Relaxed crystal structures

Si39C41 (P-4), relaxed in HSE06:
{"group": "P-4", "cell": {"a": 13.697, "c": 4.331}, "sites": [["C", "1a", 0, 0, 0], ["Si", "1c", 0.5, 0.5, 0], ["Si", "2g", 0, 0.5, 0.002], ["Si", "4h", 0.298, 0.901, -0.0004], ["Si", "4h", 0.3981, 0.1992, -0.0014], ["Si", "4h", 0.1954, 0.0979, -0.0049], ["Si", "4h", 0.2991, 0.4003, -0.0004], ["Si", "4h", 0.1445, 0.952, 0.4999], ["Si", "4h", 0.3486, 0.0498, 0.4976], ["Si", "4h", 0.2486, 0.2493, 0.4982], ["Si", "4h", 0.45, 0.8506, 0.4993], ["Si", "4h", 0.4493, 0.3497, 0.4998], ["C", "4h", 0.0882, 0.0442, 0.2206], ["C", "4h", 0.2966, 0.1486, 0.2471], ["C", "4h", 0.1981, 0.8514, 0.2561], ["C", "4h", -0.0004, 0.2477, 0.2565], ["C", "4h", 0.3994, 0.9503, 0.2475], ["C", "4h", 0.1991, 0.3496, 0.2488], ["C", "4h", 0.4988, 0.2492, 0.2496], ["C", "4h", 0.2998, 0.6512, 0.2511], ["C", "4h", 0.9003, 0.4491, 0.2522], ["C", "4h", 0.3995, 0.4502, 0.2499]]}

SiC (P-6m2), relaxed in HSE06:
{"group": "P-6m2", "cell": {"a": 3.072, "c": 15.39}, "sites": [["C", "2g", 0, 0, 0.0528], ["Si", "2h", "1/3", "2/3", 0.0957], ["C", "2h", "1/3", "2/3", 0.2179], ["Si", "2i", "2/3", "1/3", 0.2586], ["C", "2i", "2/3", "1/3", 0.3809], ["Si", "2g", 0, 0, 0.4222]]}

Si31C33 (P-43m), relaxed in HSE06:
{"group": "P-43m", "cell": {"a": 8.654}, "sites": [["C", "1a", 0, 0, 0], ["Si", "1b", 0.5, 0.5, 0.5], ["Si", "3c", 0, 0.5, 0.5], ["Si", "3d", 0.5, 0, 0], ["Si", "12i", 0.246, 0.246, 0.9985], ["Si", "12i", 0.2496, 0.2496, 0.4996], ["C", "4e", 0.1108, 0.1108, 0.1108], ["C", "4e", 0.6251, 0.6251, 0.6251], ["C", "12i", 0.125, 0.125, 0.6248], ["C", "12i", 0.3728, 0.3728, 0.1246]]}
